Relaxed structures: Fm-3m Ag(100) on R-3m NaYS2(10-14)

4 cells of Ag(100) on 1 of NaYS2(10-14), with [001] along [1-210]; the film is strained by −2.1% and −3.0% in the plane and +3.5% along its normal. The learned potential PET-MAD placed the film on the substrate, for up to three pairs of terminations. DFT then relaxed up to 6 Å on each side of the interface, with the rest of the substrate held and the rest of the film rigid, and the same atoms of each slab alone.

The interface (Ag24Na7S14Y7), relaxed in r2SCAN+rVV10:
52
Lattice="3.9587 0 0 0 7.9919 0 0 0 44.8" pbc="T T F"
S 1.982 6.346 7.297
Na 0.003 4.247 7.418
S 1.98 2.053 7.495
Y 0.002 0.126 7.581
S 0 0.292 10.221
Y 1.979 2.21 10.226
Na 1.978 6.169 10.215
S 3.958 4.085 10.316
S 1.979 2.248 12.987
Na 0 0.148 13.058
Y 0 4.144 13.058
S 1.979 6.041 13.128
S 0 4.208 15.799
S 0 0.01 15.94
Na 1.979 2.109 15.87
Y 1.979 6.105 15.87
S 1.979 6.169 18.611
Y 0 0.074 18.682
Na 0 4.07 18.682
S 1.979 1.971 18.753
S 3.949 0.122 21.417
Y 1.969 2.015 21.498
Na 1.968 6.016 21.502
S 3.947 3.913 21.566
S 1.961 2.082 24.238
Na 3.938 7.977 24.238
Y 3.935 4.027 24.264
S 1.958 5.856 24.42
Ag 1.786 0.864 26.97
Ag 1.786 4.834 26.961
Ag 3.767 2.837 27.124
Ag 3.76 6.844 27.076
Ag 3.762 0.829 29.116
Ag 3.764 4.843 29.115
Ag 1.781 6.837 29.137
Ag 1.783 2.843 29.165
Ag 1.782 0.841 31.242
Ag 1.783 4.847 31.242
Ag 3.76 2.835 31.255
Ag 3.759 6.833 31.252
Ag 3.761 0.842 33.361
Ag 1.782 2.84 33.361
Ag 3.761 4.838 33.361
Ag 1.782 6.835 33.361
Ag 1.775 0.837 35.478
Ag 3.755 2.835 35.478
Ag 1.775 4.833 35.478
Ag 3.755 6.831 35.478
Ag 3.754 0.838 37.563
Ag 1.775 2.836 37.563
Ag 3.754 4.834 37.563
Ag 1.775 6.832 37.563

The strained slab of Fm-3m Ag(100) alone (Ag24), relaxed in r2SCAN+rVV10:
24
Lattice="3.9587 0 0 0 7.9919 0 0 0 24" pbc="T T F"
Ag 1.768 0.829 6.742
Ag 3.748 2.827 6.742
Ag 1.768 4.825 6.742
Ag 3.748 6.823 6.742
Ag 3.748 0.829 8.827
Ag 1.768 2.826 8.827
Ag 3.748 4.824 8.827
Ag 1.768 6.822 8.827
Ag 1.771 0.829 10.944
Ag 3.75 2.827 10.944
Ag 1.771 4.825 10.944
Ag 3.75 6.823 10.944
Ag 3.752 0.83 13.056
Ag 1.773 2.828 13.056
Ag 3.752 4.826 13.056
Ag 1.773 6.824 13.056
Ag 1.766 0.825 15.173
Ag 3.746 2.823 15.173
Ag 1.766 4.821 15.173
Ag 3.746 6.819 15.173
Ag 3.745 0.826 17.258
Ag 1.766 2.824 17.258
Ag 3.745 4.822 17.258
Ag 1.766 6.82 17.258
